Relaxed point defects in Sr2ZnS3 (Pnma)

Each is one defect in a periodic cell, named by the atoms that it adds and removes. Nearby atoms may have rearranged, and its site needn't be the most stable one. Unless it was free, the lattice is the bulk crystal's, which may come from another functional.

P in place of one S atom (PS47Sr32Zn16, charge +2, atomic moments summing to 0.5 μB), loosely relaxed in r2SCAN:
96
Lattice="8.4805 -8.1443 0 8.4805 8.1443 0 0 0 16.4377" pbc="T T T"
Sr 6.424 -5.106 0.727
Sr 14.904 -1.007 0.727
Sr 6.518 -1.068 0.757
Sr 6.515 3.099 0.758
S 9.54 -5.074 1.204
S 9.567 -0.996 1.176
S 9.562 3.034 1.175
S 9.537 7.113 1.202
S 4.337 1.015 1.494
S 4.314 -3.056 1.612
S 12.796 -3.053 1.612
S 12.784 1.019 1.644
Zn 3.175 -1.014 2.138
Zn 3.181 3.051 2.137
Zn 11.658 -1.023 2.204
Zn 11.653 3.063 2.201
Sr 9.174 -7.125 3.544
Sr 9.198 -3.067 3.536
Sr 9.223 1.02 3.496
Sr 9.198 5.105 3.536
S 6.969 -5.097 3.748
S 6.982 -1.022 3.691
S 15.45 -1.009 3.747
S 6.982 3.063 3.692
S 11.238 -5.108 4.439
S 2.755 -0.996 4.442
S 11.213 -1.034 4.494
S 11.215 3.073 4.493
Sr 4.965 1.02 4.633
Sr 4.954 -3.062 4.659
Sr 13.434 -3.042 4.659
Sr 13.417 1.018 4.701
Zn 7.414 -5.09 6.037
Zn 7.447 -1.052 5.957
Zn 15.892 -1.015 6.037
Zn 7.45 3.095 5.958
S 8.643 1.018 6.459
S 8.599 -7.127 6.623
S 8.575 -3.053 6.597
S 8.576 5.091 6.598
S 5.351 -1.04 6.974
S 5.352 3.079 6.971
S 5.341 -5.087 7.064
S 13.819 -1.018 7.064
Sr 10.683 -5.029 7.41
Sr 2.201 -1.081 7.413
Sr 10.721 -1.011 7.525
Sr 10.721 3.042 7.524
Sr 6.631 1.021 8.536
Sr 6.281 -3.024 8.937
Sr 14.826 1.019 8.925
Sr 6.28 5.064 8.934
S 11.645 -3.095 9.422
S 3.162 -3.018 9.421
S 11.647 1.017 9.436
P 3.37 1.019 9.504
S 8.498 -5.106 9.878
S 8.408 -0.997 9.904
S 8.405 3.04 9.906
S 8.492 7.14 9.878
Zn 9.553 -3.026 10.416
Zn 9.552 5.062 10.418
Zn 1.163 1.014 10.494
Zn 9.58 1.021 10.461
S 4.95 1.013 10.875
Sr 12.033 -0.998 11.764
Sr 12.032 3.03 11.765
Sr 3.369 -1.197 11.924
S 14.253 1.015 11.944
Sr 3.372 3.225 11.926
S 5.741 -3.011 11.985
S 5.742 5.042 11.984
S 9.935 -2.971 12.754
S 1.498 1.015 12.78
S 9.967 1.014 12.763
S 9.935 5.001 12.757
Sr 7.754 -5.088 12.922
Sr 7.755 7.119 12.922
Sr 7.779 -1.057 12.954
Sr 7.779 3.086 12.958
Zn 13.794 1.013 14.241
Zn 5.327 -3.077 14.292
Zn 5.341 5.114 14.293
S 4.109 -1.029 14.806
S 12.664 -1.02 14.808
S 4.111 3.077 14.804
S 12.666 3.051 14.806
Zn 5.094 1.024 14.951
S 7.318 1.015 15.137
S 7.406 -3.059 15.279
S 15.861 1.015 15.268
S 7.416 5.09 15.283
Sr 10.522 -3.037 15.783
Sr 1.88 1.023 15.774
Sr 10.614 1.02 15.769
Sr 10.526 5.074 15.783

P in place of one S atom (PS47Sr32Zn16, atomic moments summing to 0.5 μB), relaxed in r2SCAN:
96
Lattice="8.4805 -8.1443 0 8.4805 8.1443 0 0 0 16.4377" pbc="T T T"
Sr 6.446 -5.102 0.671
Sr 6.435 -1.024 0.694
Sr 14.927 -1.011 0.671
Sr 6.434 3.056 0.694
S 9.556 -5.075 1.196
S 9.561 -1.015 1.176
S 9.564 3.053 1.175
S 9.551 7.113 1.197
S 4.309 -3.055 1.633
S 12.789 -3.05 1.633
S 12.796 1.019 1.623
S 4.315 1.018 1.656
Zn 11.645 -5.08 2.207
Zn 3.16 -1.023 2.207
Zn 11.646 -1.014 2.191
Zn 11.648 3.057 2.193
Sr 9.169 -7.128 3.536
Sr 9.162 -3.044 3.531
Sr 9.16 1.017 3.526
Sr 9.162 5.089 3.532
S 6.95 -5.088 3.717
S 6.938 -1.015 3.724
S 15.424 -1.018 3.716
S 6.944 3.054 3.725
S 11.181 -5.082 4.503
S 2.706 -1.023 4.504
S 11.188 -1.011 4.487
S 11.183 3.05 4.487
Sr 4.921 -3.057 4.69
Sr 13.401 -3.054 4.689
Sr 4.916 1.022 4.701
Sr 13.407 1.023 4.68
Zn 7.391 -5.086 6.018
Zn 7.39 -1.014 6.02
Zn 15.871 -1.022 6.014
Zn 7.384 3.046 6.024
S 8.531 -7.128 6.578
S 8.531 -3.052 6.58
S 8.535 1.016 6.581
S 8.527 5.083 6.579
S 5.304 -5.086 7.025
S 5.302 -1.004 7.043
S 13.786 -1.021 7.027
S 5.294 3.042 7.042
Sr 10.658 -1.02 7.515
Sr 10.658 3.05 7.514
Sr 10.64 -5.105 7.559
Sr 2.158 -1.009 7.559
Sr 6.287 -3.056 8.903
Sr 6.292 1.028 8.924
Sr 14.785 1.027 8.889
Sr 6.287 5.076 8.904
S 11.638 -3.048 9.395
S 11.643 1.015 9.392
S 11.637 5.079 9.396
S 3.114 1.015 9.49
S 8.403 -5.065 9.828
S 8.412 -1.011 9.843
S 8.42 3.043 9.847
S 8.397 7.099 9.826
Zn 9.553 -3.046 10.415
Zn 9.561 1.012 10.414
Zn 9.552 5.078 10.418
Zn 9.496 -7.129 10.54
Sr 12.043 -1.015 11.736
Sr 12.048 3.044 11.735
Sr 3.554 -1.071 11.768
Sr 3.558 3.1 11.765
S 5.768 -3.037 11.933
S 5.752 1.012 11.944
S 14.269 1.013 11.908
S 5.768 5.074 11.933
S 10.018 -3.015 12.71
S 10.023 1.018 12.712
S 10.019 5.039 12.712
P 1.52 1.016 12.822
Sr 7.775 -5.028 12.865
Sr 7.797 -1.008 12.903
Sr 7.792 3.039 12.901
Sr 7.781 7.058 12.869
Zn 5.335 -3.049 14.238
Zn 5.331 1.019 14.239
Zn 13.837 1.026 14.2
Zn 5.337 5.091 14.237
S 4.213 -1.024 14.825
S 12.704 -1.004 14.793
S 4.212 3.065 14.826
S 12.695 3.052 14.798
S 7.477 -7.128 15.175
S 7.42 -3.051 15.252
S 7.419 1.015 15.253
S 7.422 5.084 15.252
Sr 10.543 -3.051 15.736
Sr 10.561 1.013 15.74
Sr 10.541 5.105 15.737
Sr 2.125 1.014 15.832

Li in place of one Zn atom (LiS48Sr32Zn15, charge +1), relaxed in r2SCAN:
96
Lattice="8.4805 -8.1443 0 8.4805 8.1443 0 0 0 16.4377" pbc="T T T"
Sr 6.482 -5.11 0.653
Sr 6.43 -1.022 0.707
Sr 14.963 -1.002 0.654
Sr 6.429 3.054 0.706
S 9.56 -5.08 1.217
S 1.079 -1.027 1.217
S 9.555 -1.009 1.182
S 9.554 3.047 1.183
S 4.306 -3.061 1.635
S 12.787 -3.049 1.635
S 12.814 1.017 1.613
S 4.28 1.017 1.685
Zn 11.645 -1.011 2.196
Zn 11.645 3.045 2.197
Zn 11.638 -5.06 2.259
Zn 3.156 -1.051 2.259
Sr 9.135 -3.034 3.542
Sr 9.143 1.018 3.525
Sr 9.135 5.068 3.542
Sr 9.158 -7.126 3.58
S 6.941 -5.096 3.723
S 6.904 -1.004 3.748
S 15.422 -1.014 3.723
S 6.902 3.037 3.749
S 11.15 -5.07 4.546
S 2.668 -1.041 4.547
S 11.168 -1.012 4.485
S 11.168 3.045 4.485
Sr 4.899 -3.056 4.691
Sr 13.38 -3.053 4.691
Sr 4.865 1.017 4.73
Sr 13.385 1.017 4.661
Zn 7.358 -5.074 6.02
Zn 7.328 -0.989 6.04
Zn 15.839 -1.035 6.02
Zn 7.327 3.024 6.04
S 8.491 -3.02 6.568
S 8.527 1.018 6.581
S 8.49 5.055 6.569
S 8.498 -7.127 6.659
S 13.743 -1.048 7.005
S 13.743 3.086 7.006
S 5.235 -0.926 7.108
S 5.235 2.965 7.11
Sr 10.651 -1.011 7.515
Sr 10.651 3.045 7.515
Sr 10.528 -5.037 7.587
Sr 2.047 -1.073 7.587
Sr 14.612 1.019 8.843
Sr 6.25 -3.008 8.895
Sr 6.496 1.018 8.916
Sr 6.253 5.051 8.894
S 11.652 -3.053 9.413
S 11.65 1.017 9.405
S 11.651 5.088 9.413
S 8.288 -4.911 9.76
S 8.289 6.95 9.762
S 8.464 -0.998 9.882
S 8.462 3.034 9.882
Li 8.952 -7.125 9.998
S 2.772 1.018 10.014
Zn 9.548 -3.054 10.418
Zn 9.547 5.09 10.418
Zn 9.584 1.019 10.457
Sr 3.699 -1.179 11.801
Sr 12.062 -1.002 11.754
Sr 12.061 3.04 11.755
Sr 3.701 3.218 11.799
S 1.783 1.02 11.92
S 5.796 1.02 11.922
S 14.316 1.02 11.883
S 5.837 -3.089 11.969
S 5.836 5.127 11.968
S 10.052 -3.053 12.726
S 10.06 1.019 12.748
S 10.053 5.092 12.727
Sr 7.849 -5.054 12.776
Sr 7.849 7.091 12.774
Sr 7.837 -1.009 12.932
Sr 7.837 3.046 12.932
Zn 5.34 1.018 14.222
Zn 13.925 1.018 14.187
Zn 5.369 -3.073 14.268
Zn 5.369 5.11 14.268
S 4.175 -1.013 14.792
S 12.749 -0.984 14.805
S 4.175 3.049 14.79
S 12.749 3.02 14.805
S 7.638 -7.128 15.069
S 7.448 -3.044 15.261
S 7.407 1.017 15.256
S 7.446 5.077 15.261
Sr 10.554 -3.045 15.765
Sr 10.588 1.02 15.766
Sr 10.554 5.081 15.766
Sr 2.176 1.02 15.923

Li in place of one Zn atom (LiS96Sr64Zn31, charge -1), relaxed in r2SCAN:
192
Lattice="16.9611 0 0 8.4805 16.2886 0 8.4805 0 16.4377" pbc="T T T"
Sr 6.419 3.055 0.69
Sr 14.9 3.052 0.698
Sr 6.421 7.125 0.69
Sr 14.9 7.127 0.692
Sr 6.418 11.199 0.691
Sr 14.9 11.2 0.691
Sr 14.9 15.27 0.691
Sr 23.379 15.274 0.698
S 9.553 3.052 1.184
S 18.031 3.058 1.187
S 9.556 7.123 1.185
S 18.031 7.132 1.185
S 9.547 11.192 1.184
S 18.033 11.201 1.183
S 9.551 15.268 1.188
S 18.038 15.274 1.186
S 4.287 1.017 1.648
S 12.772 1.019 1.647
S 4.29 5.089 1.642
S 12.774 5.092 1.638
S 12.772 9.163 1.635
S 21.254 9.161 1.635
S 12.769 13.233 1.642
S 21.253 13.229 1.639
Zn 3.148 3.051 2.219
Zn 11.633 3.052 2.204
Zn 11.638 7.125 2.205
Zn 20.115 7.125 2.205
Zn 11.629 11.196 2.204
Zn 20.114 11.195 2.205
Zn 11.629 15.269 2.221
Zn 20.12 15.269 2.205
Sr 9.162 1.017 3.534
Sr 17.64 1.018 3.535
Sr 9.165 5.083 3.531
Sr 17.642 5.09 3.533
Sr 9.159 9.158 3.53
Sr 17.64 9.165 3.53
Sr 9.161 13.233 3.533
Sr 17.645 13.24 3.53
S 6.942 3.052 3.71
S 15.423 3.056 3.724
S 6.944 7.12 3.714
S 15.421 7.13 3.712
S 15.423 11.202 3.712
S 23.9 11.193 3.711
S 15.422 15.27 3.712
S 23.904 15.267 3.725
S 11.187 3.051 4.504
S 19.657 3.054 4.517
S 11.181 7.127 4.502
S 19.661 7.13 4.502
S 11.18 11.191 4.502
S 19.661 11.196 4.502
S 11.176 15.269 4.518
S 19.668 15.271 4.504
Sr 4.917 1.018 4.701
Sr 13.408 1.017 4.695
Sr 13.402 5.091 4.69
Sr 21.879 5.086 4.693
Sr 13.403 9.162 4.688
Sr 21.883 9.16 4.688
Sr 13.397 13.236 4.692
Sr 21.882 13.233 4.69
Zn 7.403 3.053 6.01
Zn 15.875 3.061 6.027
Zn 7.396 7.122 6.015
Zn 15.873 7.127 6.013
Zn 15.875 11.201 6.012
Zn 24.35 11.194 6.011
Zn 15.881 15.267 6.013
Zn 24.354 15.261 6.029
S 8.539 1.016 6.578
S 17.015 1.017 6.579
S 8.539 5.093 6.58
S 17.018 5.103 6.569
S 8.534 9.158 6.58
S 17.014 9.166 6.579
S 17.019 13.23 6.581
S 25.497 13.219 6.568
S 5.323 3.07 7.019
S 13.791 3.054 7.043
S 13.79 7.133 7.032
S 22.275 7.127 7.033
S 13.794 11.197 7.033
S 22.269 11.193 7.033
S 13.8 15.254 7.019
S 22.27 15.271 7.044
Sr 10.66 3.053 7.532
Sr 10.662 7.12 7.526
Sr 19.137 7.134 7.528
Sr 10.656 11.192 7.528
Sr 19.142 11.203 7.526
Sr 19.141 15.273 7.532
Sr 19.136 3.038 7.603
Sr 27.617 15.286 7.602
Sr 6.231 1.017 8.92
Sr 14.849 1.018 8.922
Sr 14.79 5.097 8.918
Sr 23.243 5.086 8.92
Sr 14.772 9.167 8.912
Sr 23.251 9.157 8.912
Sr 14.763 13.241 8.919
Sr 23.271 13.231 8.919
S 11.647 1.02 9.401
S 20.198 1.018 9.41
S 11.643 5.093 9.401
S 20.13 5.127 9.409
S 11.647 9.153 9.401
S 20.128 9.172 9.401
S 20.123 13.232 9.401
S 28.611 13.199 9.409
S 16.883 3.144 9.839
S 25.367 15.181 9.841
S 8.415 3.054 9.852
S 25.379 7.119 9.851
S 16.899 7.163 9.852
S 16.899 11.209 9.85
S 25.377 11.164 9.852
S 16.897 15.274 9.853
Zn 9.561 1.021 10.416
Li 18.038 1.012 10.419
Zn 9.559 5.083 10.42
Zn 18.02 5.102 10.407
Zn 18.042 9.177 10.419
Zn 26.522 9.151 10.42
Zn 18.039 13.244 10.42
Zn 26.503 13.222 10.409
Sr 20.469 3.019 11.741
Sr 12.037 3.057 11.748
Sr 20.517 15.271 11.747
Sr 28.952 15.308 11.741
Sr 12.033 7.124 11.752
Sr 20.516 7.125 11.753
Sr 12.035 11.203 11.753
Sr 20.513 11.204 11.753
S 14.249 1.02 11.943
S 14.252 5.101 11.947
S 22.728 5.083 11.944
S 14.249 9.164 11.942
S 22.73 9.165 11.942
S 14.248 13.245 11.945
S 22.732 13.228 11.948
S 22.739 1.021 11.965
S 10.012 1.02 12.719
S 10.009 5.092 12.72
S 18.497 5.121 12.717
S 18.495 9.173 12.718
S 26.976 9.154 12.72
S 18.489 13.237 12.721
S 26.979 13.208 12.719
S 18.514 1.019 12.789
Sr 16.315 3.04 12.873
Sr 24.752 3.051 12.909
Sr 16.275 7.133 12.911
Sr 24.749 7.125 12.907
Sr 16.27 11.202 12.907
Sr 24.756 11.195 12.911
Sr 16.271 15.278 12.908
Sr 24.795 15.287 12.875
Zn 13.807 1.02 14.24
Zn 13.811 5.088 14.239
Zn 22.286 5.09 14.239
Zn 13.801 9.166 14.241
Zn 22.281 9.166 14.241
Zn 22.292 13.244 14.241
Zn 30.769 13.24 14.24
Zn 22.282 1.022 14.252
S 12.656 3.059 14.807
S 21.161 3.064 14.826
S 12.663 7.129 14.81
S 21.147 7.13 14.814
S 21.144 11.2 14.81
S 29.627 11.2 14.814
S 21.135 15.271 14.807
S 29.642 15.264 14.826
S 15.873 1.019 15.274
S 24.374 1.019 15.271
S 15.89 5.091 15.262
S 24.374 5.093 15.26
S 15.886 9.164 15.26
S 24.367 9.163 15.261
S 15.895 13.234 15.261
S 24.371 13.235 15.262
Sr 19.011 1.019 15.722
Sr 19.014 5.084 15.736
Sr 27.495 5.093 15.748
Sr 19.015 9.163 15.743
Sr 27.496 9.163 15.743
Sr 19.015 13.232 15.749
Sr 27.495 13.241 15.738
Sr 10.532 1.019 15.751

Cu in place of one Zn atom (CuS48Sr32Zn15, charge -1), relaxed in r2SCAN:
96
Lattice="8.4805 -8.1443 0 8.4805 8.1443 0 0 0 16.4377" pbc="T T T"
Sr 6.42 -5.1 0.678
Sr 6.416 -1.016 0.681
Sr 14.9 -1.015 0.679
Sr 6.416 3.047 0.681
S 9.552 -5.09 1.181
S 1.073 -1.015 1.181
S 9.557 -1.019 1.182
S 9.557 3.057 1.18
S 4.299 -3.055 1.638
S 12.779 -3.052 1.638
S 4.293 1.019 1.645
S 12.772 1.019 1.638
Zn 11.633 -5.088 2.205
Zn 3.154 -1.016 2.205
Zn 11.639 -1.017 2.201
Zn 11.639 3.059 2.201
Sr 9.162 -7.124 3.525
Sr 9.166 -3.054 3.531
Sr 9.159 1.021 3.527
Sr 9.166 5.093 3.53
S 6.941 -5.084 3.714
S 6.944 -1.017 3.712
S 15.421 -1.021 3.715
S 6.942 3.057 3.714
S 11.18 -5.09 4.503
S 2.7 -1.015 4.502
S 11.186 -1.011 4.498
S 11.187 3.051 4.499
Sr 4.919 -3.05 4.701
Sr 13.398 -3.053 4.699
Sr 4.916 1.02 4.7
Sr 13.412 1.02 4.698
Zn 7.399 -5.081 6.016
Zn 7.398 -1.018 6.017
Zn 15.877 -1.018 6.017
Zn 7.399 3.059 6.018
S 8.542 -7.124 6.555
S 8.548 -3.051 6.57
S 8.538 1.018 6.569
S 8.545 5.091 6.568
S 5.325 -5.106 7.042
S 5.317 -1.031 7.023
S 13.802 -1.001 7.042
S 5.319 3.072 7.025
Sr 10.662 -1.019 7.531
Sr 10.662 3.052 7.531
Sr 10.636 -5.123 7.606
Sr 2.155 -0.99 7.608
Sr 6.317 -3.062 8.92
Sr 6.236 1.018 8.925
Sr 14.908 1.016 8.936
Sr 6.318 5.106 8.922
S 11.652 -3.037 9.4
S 3.216 1.016 9.406
S 11.645 1.017 9.395
S 11.652 5.068 9.401
S 8.445 -5.066 9.849
S 8.414 -1.008 9.848
S 8.414 3.04 9.849
S 8.448 7.102 9.852
Zn 9.553 -3.058 10.409
Cu 1.108 1 10.442
Zn 9.561 1.013 10.41
Zn 9.553 5.086 10.409
Sr 3.506 -0.981 11.724
Sr 12.035 -1.021 11.735
Sr 3.501 3.009 11.726
Sr 12.035 3.052 11.737
S 5.763 -3.051 11.945
S 14.238 1.013 11.938
S 5.763 5.081 11.945
S 5.777 1.015 11.962
S 10.016 -3.039 12.715
S 10.008 1.015 12.714
S 10.014 5.072 12.714
Sr 7.833 -5.124 12.849
S 1.551 1.011 12.769
Sr 7.832 7.154 12.848
Sr 7.787 -1.023 12.901
Sr 7.788 3.052 12.903
Zn 5.328 -3.062 14.235
Zn 5.322 1.014 14.245
Zn 13.807 1.014 14.235
Zn 5.332 5.094 14.235
S 4.191 -1.025 14.815
S 12.656 -1.019 14.805
S 4.195 3.059 14.814
S 12.657 3.051 14.805
S 7.413 -3.061 15.253
S 7.416 1.015 15.26
S 15.878 1.013 15.259
S 7.416 5.093 15.253
Sr 10.536 -3.059 15.732
Sr 2.05 1.02 15.716
Sr 10.533 1.019 15.734
Sr 10.537 5.097 15.733

Cu in place of one Zn atom (CuS48Sr32Zn15, charge +1, atomic moments summing to 1.5 μB), relaxed in r2SCAN:
96
Lattice="8.4805 -8.1443 0 8.4805 8.1443 0 0 0 16.4377" pbc="T T T"
Sr 6.429 -5.097 0.688
Sr 6.424 -1.013 0.698
Sr 14.909 -1.017 0.689
Sr 6.424 3.044 0.7
S 9.55 -5.083 1.187
S 1.069 -1.023 1.186
S 9.548 -1.01 1.188
S 9.546 3.048 1.188
S 4.298 -3.055 1.63
S 12.779 -3.051 1.63
S 4.294 1.018 1.636
S 12.78 1.02 1.629
Zn 11.637 -5.081 2.196
Zn 3.154 -1.022 2.197
Zn 11.638 -1.013 2.198
Zn 11.637 3.056 2.197
Sr 9.159 -7.124 3.531
Sr 9.162 -3.049 3.532
Sr 9.162 1.021 3.531
Sr 9.162 5.087 3.533
S 6.942 -5.084 3.725
S 6.94 -1.016 3.735
S 15.425 -1.022 3.726
S 6.937 3.056 3.734
S 11.185 -5.085 4.491
S 2.703 -1.019 4.492
S 11.188 -1.015 4.496
S 11.191 3.054 4.496
Sr 4.92 -3.052 4.688
Sr 13.399 -3.05 4.687
Sr 4.913 1.019 4.688
Sr 13.407 1.018 4.682
Zn 7.393 -5.091 6.016
Zn 7.391 -1.009 6.023
Zn 15.871 -1.017 6.018
Zn 7.386 3.045 6.022
S 8.537 -7.128 6.586
S 8.521 -3.051 6.595
S 8.538 1.018 6.585
S 8.518 5.084 6.597
S 5.32 -5.086 7.047
S 13.798 -1.02 7.048
S 5.302 -0.992 7.058
S 5.3 3.031 7.059
Sr 10.653 -5.07 7.501
Sr 2.172 -1.041 7.502
Sr 10.671 -1.014 7.522
Sr 10.67 3.045 7.523
Sr 6.301 -3.034 8.907
Sr 6.376 1.017 8.906
Sr 14.793 1.018 8.901
Sr 6.298 5.076 8.907
S 11.657 -3.054 9.392
S 3.073 1.017 9.446
S 11.662 1.016 9.404
S 11.649 5.087 9.395
S 8.434 3.051 9.85
S 8.491 -5.093 9.87
S 8.443 -1.013 9.854
S 8.486 7.13 9.87
Cu 9.503 -7.131 10.413
Zn 9.583 -3.034 10.422
Zn 9.585 1.022 10.422
Zn 9.571 5.066 10.422
Sr 3.552 -1.056 11.741
Sr 12.046 -1.017 11.747
Sr 12.044 3.046 11.748
Sr 3.554 3.086 11.741
S 5.783 -3.064 11.933
S 5.746 1.014 11.921
S 14.269 1.015 11.938
S 5.784 5.092 11.934
S 1.518 1.015 12.632
S 10.015 -3.049 12.72
S 10.02 1.014 12.718
S 10.013 5.078 12.718
Sr 7.786 -5.074 12.915
Sr 7.795 -1.017 12.903
Sr 7.795 3.046 12.903
Sr 7.785 7.103 12.915
Zn 5.324 -3.055 14.233
Zn 5.314 1.012 14.229
Zn 13.821 1.02 14.236
Zn 5.322 5.085 14.233
S 4.165 -1.018 14.791
S 12.68 -1.013 14.8
S 4.169 3.047 14.789
S 12.678 3.052 14.802
S 7.45 -7.13 15.227
S 7.397 1.016 15.238
S 7.403 -3.045 15.255
S 7.402 5.073 15.255
Sr 10.548 1.021 15.75
Sr 10.537 -3.046 15.754
Sr 2.077 1.021 15.787
Sr 10.535 5.08 15.755

Cu in place of one Zn atom (CuS48Sr32Zn15, charge +3), relaxed in r2SCAN:
96
Lattice="8.4805 -8.1443 0 8.4805 8.1443 0 0 0 16.4377" pbc="T T T"
Sr 6.453 -5.099 0.731
Sr 14.941 -1.008 0.711
Sr 6.441 3.051 0.722
Sr 6.445 -0.969 0.776
S 9.541 -5.046 1.239
S 9.546 -0.999 1.212
S 9.557 3.048 1.197
S 9.546 7.1 1.225
S 4.323 -3.061 1.615
S 12.789 -3.055 1.624
S 12.802 1.017 1.631
S 4.292 1.019 1.661
Zn 11.645 -5.057 2.232
Zn 3.169 -1.063 2.199
Zn 11.646 -1.016 2.203
Zn 11.647 3.051 2.201
Sr 9.182 1.012 3.546
Sr 9.162 5.067 3.539
Sr 9.172 -7.136 3.58
Sr 9.168 -3.054 3.575
S 6.949 3.036 3.739
S 6.967 -5.113 3.78
S 6.958 -1.041 3.796
S 15.446 -1.019 3.753
S 11.191 -5.087 4.515
S 2.728 -1.045 4.477
S 11.195 -1.028 4.498
S 11.203 3.046 4.503
Sr 4.941 -3.094 4.675
Sr 13.418 -3.054 4.673
Sr 4.928 1.007 4.676
Sr 13.405 1 4.686
Zn 15.864 -1.038 6.045
Zn 7.394 2.999 6.018
Zn 7.397 -5.126 6.07
Zn 7.42 -1.038 6.07
S 8.56 0.986 6.609
S 8.501 5.035 6.606
S 8.549 -7.156 6.701
S 8.506 -3.088 6.709
S 13.772 -1.057 7.035
S 5.292 2.958 7.045
S 5.315 -5.1 7.088
S 5.293 -0.976 7.076
Sr 2.224 -1.173 7.348
Sr 10.722 -5.101 7.446
Sr 10.696 -1.036 7.52
Sr 10.678 2.988 7.523
Sr 6.202 -3.006 8.916
Sr 6.459 1.007 8.897
Sr 14.692 0.956 8.897
Sr 6.203 4.996 8.864
S 11.663 -3.087 9.412
S 3.141 0.88 9.359
S 11.667 0.984 9.445
S 11.644 5.054 9.396
S 8.298 6.836 9.765
S 8.481 -4.97 9.906
S 8.441 -0.993 9.894
S 8.441 2.999 9.883
Cu 1.155 0.291 9.978
Zn 9.577 4.957 10.432
Zn 9.634 -2.882 10.478
Zn 9.594 1.013 10.476
S 9.471 -6.156 11.257
Sr 3.672 -1.109 11.694
Sr 3.706 3.173 11.718
Sr 12.07 -0.987 11.799
Sr 12.053 3.034 11.778
S 5.746 1.03 11.916
S 14.316 1.037 11.928
S 5.816 5.122 11.949
S 5.779 -3.02 11.965
S 10.029 5.179 12.705
S 9.993 -3.083 12.754
S 10.05 1.028 12.771
Sr 7.823 3.044 12.939
Sr 7.735 7.078 12.918
Sr 7.813 -0.968 12.953
Sr 7.572 -4.942 13.154
Zn 5.306 1.036 14.234
Zn 13.877 0.996 14.243
Zn 5.265 -2.945 14.302
Zn 5.313 5.069 14.264
S 4.046 -0.945 14.719
S 4.096 3.042 14.732
S 12.725 -0.998 14.814
S 12.757 3.053 14.793
S 7.586 -7.141 15.164
S 7.356 -2.96 15.315
S 7.371 1.027 15.254
S 7.401 5.074 15.252
Sr 10.543 -3.02 15.795
Sr 10.576 1.028 15.79
Sr 10.524 5.081 15.777
Sr 2.133 1.036 15.995

Cu in place of one Zn atom (CuS48Sr32Zn15, charge +2, atomic moments summing to 0.7 μB), loosely relaxed in r2SCAN:
96
Lattice="8.4805 -8.1443 0 8.4805 8.1443 0 0 0 16.4377" pbc="T T T"
Sr 6.452 -5.085 0.734
Sr 14.941 -1.013 0.704
Sr 6.442 3.066 0.722
Sr 6.455 -0.969 0.789
S 9.544 -5.044 1.24
S 9.556 -0.999 1.207
S 9.563 3.053 1.197
S 9.545 7.104 1.229
S 4.323 -3.059 1.618
S 12.788 -3.055 1.631
S 12.813 1.02 1.633
S 4.293 1.019 1.665
Zn 11.647 -5.06 2.241
Zn 3.172 -1.064 2.2
Zn 11.65 -1.012 2.203
Zn 11.654 3.052 2.204
Sr 9.184 1.002 3.55
Sr 9.163 5.065 3.55
Sr 9.175 -7.143 3.588
Sr 9.171 -3.055 3.58
S 15.445 -1.024 3.745
S 6.955 3.024 3.731
S 6.974 -5.116 3.778
S 6.968 -1.049 3.779
S 11.198 -5.096 4.522
S 2.737 -1.046 4.477
S 11.206 -1.034 4.502
S 11.21 3.042 4.504
Sr 4.954 -3.093 4.685
Sr 13.431 -3.065 4.676
Sr 4.946 0.995 4.69
Sr 13.418 0.998 4.692
Zn 7.404 3.001 6.018
Zn 7.404 7.092 6.038
Zn 7.413 -5.14 6.07
Zn 7.421 -1.067 6.064
S 8.55 0.975 6.601
S 8.528 5.031 6.592
S 8.562 -7.173 6.675
S 8.535 -3.111 6.707
S 13.791 -1.058 7.034
S 5.304 2.985 7.031
S 5.316 -1.034 7.051
S 13.81 3.02 7.084
Sr 2.251 -1.16 7.368
Sr 10.733 -5.123 7.484
Sr 10.69 -1.036 7.519
Sr 10.67 2.986 7.522
Sr 6.224 -3.04 8.916
Sr 6.387 0.997 8.892
Sr 14.735 0.953 8.911
Sr 6.237 5.003 8.87
S 3.223 0.893 9.326
S 11.658 -3.072 9.411
S 11.66 0.984 9.43
S 11.644 5.045 9.398
S 8.298 6.884 9.788
S 8.424 -1.01 9.882
S 8.429 3.003 9.873
S 8.527 -5.036 9.959
Cu 1.238 0.31 10.001
Zn 9.577 1.007 10.441
Zn 9.557 4.987 10.415
Zn 9.614 -2.917 10.485
S 9.4 -6.233 11.429
Sr 3.648 -1.082 11.672
Sr 3.649 3.148 11.697
Sr 12.046 -0.985 11.791
Sr 12.03 3.049 11.766
S 5.745 1.039 11.928
S 14.27 1.056 11.931
S 5.788 5.118 11.939
S 5.756 -2.994 11.964
S 10.028 1.048 12.747
S 10.021 5.188 12.701
S 9.987 -3.045 12.766
Sr 7.81 -0.96 12.948
Sr 7.807 3.062 12.927
Sr 7.728 7.11 12.863
Sr 7.545 -4.918 13.151
Zn 5.296 1.049 14.236
Zn 13.86 1.007 14.241
Zn 5.31 5.072 14.245
Zn 5.261 -2.931 14.301
S 4.039 -0.937 14.712
S 4.081 3.05 14.733
S 12.724 -0.994 14.816
S 12.743 3.069 14.798
S 7.566 -7.13 15.17
S 7.395 5.083 15.244
S 7.351 -2.95 15.322
S 7.363 1.034 15.259
Sr 10.543 -3.011 15.785
Sr 10.571 1.022 15.78
Sr 10.511 5.095 15.763
Sr 2.129 1.038 15.986
